Relaxed structures from a DFT study of trisilylamine adsorbed on bare α-quartz SiO2(0001), closed by siloxane bridges

They can include metastable forms and reference structures, such as a clean host or a free molecule. Learned potentials proposed many of the starting structures, and made any amorphous part.

A slab (H23NO77Si38), relaxed in r2SCAN+rVV10 with the first 56 atoms held:
139
Lattice="12.8783 0 0 -6.4392 11.153 0 0 0 29" pbc="T T F"
O 4.898 0.035 5
H 0.004 0.703 5.009
O 0.299 1.628 5
H 8.283 2.296 5.009
O 8.578 3.221 5
H 3.683 3.89 5.009
O 3.978 4.815 5
H -0.916 5.483 5.009
O -0.621 6.408 5
H 7.363 7.076 5.009
O 7.658 8.001 5
H 2.764 8.669 5.009
O 3.058 9.595 5
H -1.836 10.263 5.009
H 6.634 0.006 5.192
H 2.035 1.599 5.192
H 10.314 3.192 5.192
H 5.714 4.786 5.192
H 1.115 6.379 5.192
H -3.485 7.972 5.192
H 4.794 9.565 5.192
O 7.541 0.274 5.441
O 2.942 1.867 5.441
O -1.658 3.46 5.441
O 6.621 5.053 5.441
O 2.022 6.647 5.441
O -2.578 8.24 5.441
O 5.701 9.833 5.441
Si 4.106 0.968 6.098
Si -0.493 2.562 6.098
Si 7.786 4.155 6.098
Si 3.187 5.748 6.098
Si -1.413 7.341 6.098
Si 6.866 8.935 6.098
Si 2.267 10.528 6.098
O 9.677 0.513 6.697
O 5.077 2.107 6.697
O 0.478 3.7 6.697
O 8.757 5.293 6.697
O 4.157 6.887 6.697
O -0.442 8.48 6.697
O -5.042 10.073 6.697
O -0.869 1.538 7.291
O 7.41 3.131 7.291
O 2.81 4.724 7.291
O -1.789 6.317 7.291
O 6.49 7.911 7.291
O 1.891 9.504 7.291
O -2.709 11.097 7.291
Si 10.744 0.739 7.89
Si 6.144 2.333 7.89
Si 1.545 3.926 7.89
Si -3.054 5.519 7.89
Si 5.224 7.113 7.89
Si 0.625 8.706 7.89
Si -3.974 10.299 7.89
O 6.545 0.88 8.454
O 1.943 2.473 8.456
O 10.225 4.067 8.456
O 5.621 5.66 8.457
O 1.024 7.254 8.458
O -3.575 8.846 8.457
O 4.706 10.439 8.455
O 10.155 1.574 9.135
O 5.555 3.167 9.135
O 0.955 4.761 9.134
O -3.648 6.353 9.133
O 4.635 7.947 9.134
O 0.036 9.541 9.134
O -4.563 11.134 9.135
Si 1.861 1.482 9.719
Si 10.143 3.075 9.718
Si 5.54 4.668 9.719
Si 0.942 6.261 9.72
Si -3.66 7.853 9.717
Si 4.622 9.448 9.717
Si 0.022 11.042 9.717
O 7.702 0.246 10.69
O 0.549 1.585 10.669
O 3.103 1.842 10.689
O 8.83 3.181 10.666
O -1.492 3.43 10.688
O 4.229 4.77 10.671
O 6.783 5.028 10.688
O -0.369 6.366 10.671
O 2.186 6.615 10.69
O 7.907 7.96 10.667
O -2.415 8.203 10.688
O 3.309 9.553 10.665
O 5.866 9.804 10.687
O -1.295 11.148 10.66
Si 7.827 0.322 12.306
Si 0.505 1.433 12.294
Si 3.229 1.913 12.305
Si 8.786 3.031 12.292
Si -1.367 3.506 12.303
Si 4.187 4.619 12.296
Si 6.91 5.102 12.304
Si -0.412 6.214 12.296
Si 2.313 6.691 12.305
Si 7.866 7.808 12.293
Si -2.288 8.282 12.302
Si 3.267 9.4 12.29
Si 5.991 9.879 12.303
Si -1.34 10.991 12.284
O 8.858 1.479 12.708
O 4.262 3.067 12.713
O -0.335 4.662 12.709
O 7.943 6.257 12.708
O 3.343 7.849 12.706
O -1.257 9.441 12.697
O -5.857 11.035 12.709
O 3.753 0.493 12.849
O 7.438 3.684 12.85
O 1.919 10.056 12.848
O 6.369 0.599 12.925
O -0.842 2.089 12.855
O 1.775 2.193 12.936
O 10.057 3.788 12.931
O 2.84 5.275 12.857
O 5.457 5.378 12.936
O -1.758 6.869 12.857
O 0.859 6.972 12.937
O 6.519 8.463 12.854
O -3.741 8.566 12.933
O 4.536 10.159 12.929
H 0.256 9.246 15.133
H 10.363 0.555 15.151
H 6.37 2.475 15.176
H 9.159 2.602 15.685
H 2.63 9.232 15.681
H 5.215 0.413 15.765
N 7.825 0.37 15.879
Si 9.358 1.173 16.043
Si 1.299 9.792 16.03
Si 6.366 1.299 16.074
H 9.868 1.11 17.439
H 0.974 9.383 17.422
H 6.217 1.783 17.473

A slab (H23NO77Si38), relaxed in r2SCAN+rVV10 with the first 56 atoms held:
139
Lattice="12.8783 0 0 -6.4392 11.153 0 0 0 29" pbc="T T F"
O 4.898 0.035 5
H 0.004 0.703 5.009
O 0.299 1.628 5
H 8.283 2.296 5.009
O 8.578 3.221 5
H 3.683 3.89 5.009
O 3.978 4.815 5
H -0.916 5.483 5.009
O -0.621 6.408 5
H 7.363 7.076 5.009
O 7.658 8.001 5
H 2.764 8.669 5.009
O 3.058 9.595 5
H -1.836 10.263 5.009
H 6.634 0.006 5.192
H 2.035 1.599 5.192
H 10.314 3.192 5.192
H 5.714 4.786 5.192
H 1.115 6.379 5.192
H -3.485 7.972 5.192
H 4.794 9.565 5.192
O 7.541 0.274 5.441
O 2.942 1.867 5.441
O -1.658 3.46 5.441
O 6.621 5.053 5.441
O 2.022 6.647 5.441
O -2.578 8.24 5.441
O 5.701 9.833 5.441
Si 4.106 0.968 6.098
Si -0.493 2.562 6.098
Si 7.786 4.155 6.098
Si 3.187 5.748 6.098
Si -1.413 7.341 6.098
Si 6.866 8.935 6.098
Si 2.267 10.528 6.098
O 9.677 0.513 6.697
O 5.077 2.107 6.697
O 0.478 3.7 6.697
O 8.757 5.293 6.697
O 4.157 6.887 6.697
O -0.442 8.48 6.697
O -5.042 10.073 6.697
O -0.869 1.538 7.291
O 7.41 3.131 7.291
O 2.81 4.724 7.291
O -1.789 6.317 7.291
O 6.49 7.911 7.291
O 1.891 9.504 7.291
O -2.709 11.097 7.291
Si 10.744 0.739 7.89
Si 6.144 2.333 7.89
Si 1.545 3.926 7.89
Si -3.054 5.519 7.89
Si 5.224 7.113 7.89
Si 0.625 8.706 7.89
Si -3.974 10.299 7.89
O 6.541 0.879 8.455
O 1.945 2.474 8.459
O 10.223 4.066 8.456
O 5.623 5.66 8.456
O 1.027 7.254 8.456
O -3.575 8.846 8.456
O 4.708 10.44 8.456
O 10.15 1.572 9.133
O 5.555 3.167 9.134
O 0.954 4.761 9.133
O -3.643 6.354 9.135
O 4.635 7.948 9.135
O 0.036 9.54 9.135
O -4.563 11.134 9.134
Si 1.863 1.481 9.72
Si 10.139 3.073 9.717
Si 5.542 4.668 9.717
Si 0.941 6.261 9.717
Si -3.658 7.855 9.719
Si 4.623 9.449 9.719
Si 0.021 11.041 9.718
O 7.703 0.25 10.686
O 0.551 1.585 10.671
O 3.106 1.837 10.691
O 8.828 3.18 10.667
O -1.495 3.423 10.687
O 4.23 4.772 10.667
O 6.787 5.024 10.686
O -0.375 6.37 10.661
O 2.183 6.614 10.69
O 7.908 7.959 10.668
O -2.416 8.214 10.689
O 3.31 9.556 10.666
O 5.865 9.804 10.691
O -1.291 11.145 10.669
Si 7.829 0.322 12.301
Si 0.508 1.432 12.296
Si 3.232 1.912 12.306
Si 8.787 3.027 12.292
Si -1.368 3.502 12.301
Si 4.189 4.62 12.292
Si 6.914 5.099 12.3
Si -0.419 6.213 12.286
Si 2.309 6.692 12.305
Si 7.865 7.808 12.293
Si -2.29 8.287 12.305
Si 3.266 9.404 12.291
Si 5.99 9.878 12.306
Si -1.333 10.992 12.294
O 8.862 1.476 12.708
O 4.264 3.069 12.709
O -0.337 4.661 12.696
O 7.944 6.256 12.707
O 3.338 7.852 12.705
O -1.257 9.441 12.71
O -5.856 11.034 12.711
O 1.916 10.057 12.847
O 3.76 0.495 12.856
O 6.376 0.6 12.934
O -0.838 2.089 12.857
O 1.779 2.192 12.936
O 7.441 3.683 12.854
O 10.058 3.785 12.933
O 2.844 5.279 12.854
O 5.46 5.379 12.929
O -1.765 6.867 12.85
O 0.852 6.969 12.928
O 6.517 8.461 12.854
O -3.744 8.567 12.934
O 4.536 10.16 12.934
H 1.387 4.383 15.16
H 4.75 7.177 15.18
H 0.586 8.701 15.248
H -0.262 6.087 15.703
H 2.917 9.268 15.67
H 4.082 4.912 15.775
N 2.25 6.762 15.941
Si 1.056 5.506 16.067
Si 3.933 6.353 16.1
Si 1.769 8.426 16.095
H 0.962 4.974 17.453
H 4.425 6.573 17.486
H 1.432 8.777 17.499

A slab (H23NO77Si38), relaxed in r2SCAN+rVV10 with the first 56 atoms held:
139
Lattice="12.8783 0 0 -6.4392 11.153 0 0 0 29" pbc="T T F"
O 4.898 0.035 5
H 0.004 0.703 5.009
O 0.299 1.628 5
H 8.283 2.296 5.009
O 8.578 3.221 5
H 3.683 3.89 5.009
O 3.978 4.815 5
H -0.916 5.483 5.009
O -0.621 6.408 5
H 7.363 7.076 5.009
O 7.658 8.001 5
H 2.764 8.669 5.009
O 3.058 9.595 5
H -1.836 10.263 5.009
H 6.634 0.006 5.192
H 2.035 1.599 5.192
H 10.314 3.192 5.192
H 5.714 4.786 5.192
H 1.115 6.379 5.192
H -3.485 7.972 5.192
H 4.794 9.565 5.192
O 7.541 0.274 5.441
O 2.942 1.867 5.441
O -1.658 3.46 5.441
O 6.621 5.053 5.441
O 2.022 6.647 5.441
O -2.578 8.24 5.441
O 5.701 9.833 5.441
Si 4.106 0.968 6.098
Si -0.493 2.562 6.098
Si 7.786 4.155 6.098
Si 3.187 5.748 6.098
Si -1.413 7.341 6.098
Si 6.866 8.935 6.098
Si 2.267 10.528 6.098
O 9.677 0.513 6.697
O 5.077 2.107 6.697
O 0.478 3.7 6.697
O 8.757 5.293 6.697
O 4.157 6.887 6.697
O -0.442 8.48 6.697
O -5.042 10.073 6.697
O -0.869 1.538 7.291
O 7.41 3.131 7.291
O 2.81 4.724 7.291
O -1.789 6.317 7.291
O 6.49 7.911 7.291
O 1.891 9.504 7.291
O -2.709 11.097 7.291
Si 10.744 0.739 7.89
Si 6.144 2.333 7.89
Si 1.545 3.926 7.89
Si -3.054 5.519 7.89
Si 5.224 7.113 7.89
Si 0.625 8.706 7.89
Si -3.974 10.299 7.89
O 6.544 0.88 8.457
O 1.945 2.473 8.456
O 10.224 4.066 8.456
O 5.621 5.659 8.455
O 1.025 7.254 8.457
O -3.572 8.846 8.455
O 4.704 10.439 8.457
O 10.154 1.574 9.134
O 5.552 3.167 9.133
O 0.956 4.761 9.134
O -3.645 6.354 9.134
O 4.635 7.948 9.135
O 0.034 9.54 9.133
O -4.563 11.133 9.135
Si 1.864 1.481 9.718
Si 10.142 3.075 9.718
Si 5.538 4.667 9.717
Si 0.942 6.261 9.719
Si -3.657 7.855 9.717
Si 4.621 9.448 9.72
Si 0.021 11.041 9.717
O 7.703 0.241 10.689
O 0.552 1.585 10.667
O 3.107 1.838 10.689
O 8.83 3.179 10.668
O -1.491 3.431 10.685
O 4.226 4.772 10.667
O 6.783 5.024 10.685
O -0.37 6.366 10.669
O 2.185 6.617 10.69
O 7.908 7.967 10.664
O -2.414 8.207 10.689
O 3.309 9.553 10.67
O 5.864 9.806 10.69
O -1.294 11.145 10.665
Si 7.828 0.317 12.304
Si 0.51 1.433 12.291
Si 3.233 1.913 12.304
Si 8.786 3.027 12.293
Si -1.364 3.505 12.3
Si 4.186 4.621 12.293
Si 6.909 5.103 12.299
Si -0.412 6.213 12.294
Si 2.312 6.692 12.306
Si 7.865 7.811 12.289
Si -2.288 8.283 12.304
Si 3.266 9.4 12.296
Si 5.99 9.88 12.305
Si -1.336 10.991 12.289
O 8.856 1.476 12.708
O 4.264 3.069 12.708
O -0.334 4.662 12.708
O 7.944 6.258 12.696
O 3.343 7.849 12.71
O -1.258 9.441 12.707
O -5.855 11.035 12.71
O -0.838 2.088 12.849
O 7.44 3.688 12.85
O 3.758 0.495 12.853
O 6.373 0.598 12.929
O 1.778 2.192 12.934
O 10.06 3.782 12.93
O 2.839 5.275 12.855
O 5.456 5.382 12.93
O -1.76 6.867 12.856
O 0.858 6.973 12.935
O 6.519 8.463 12.854
O -3.742 8.565 12.934
O 1.919 10.055 12.856
O 4.537 10.159 12.936
H 10.401 1.218 15.167
H 6.21 2.576 15.238
H 9.543 5.493 15.211
H 7.165 5.175 15.615
H 7.691 0.704 15.73
H -1.586 3.403 15.763
N 8.705 3.093 15.95
Si 7.298 2.084 16.113
Si 10.279 2.368 16.092
Si 8.537 4.819 16.063
H 10.538 1.885 17.475
H 6.798 2.054 17.513
H 8.706 5.301 17.459
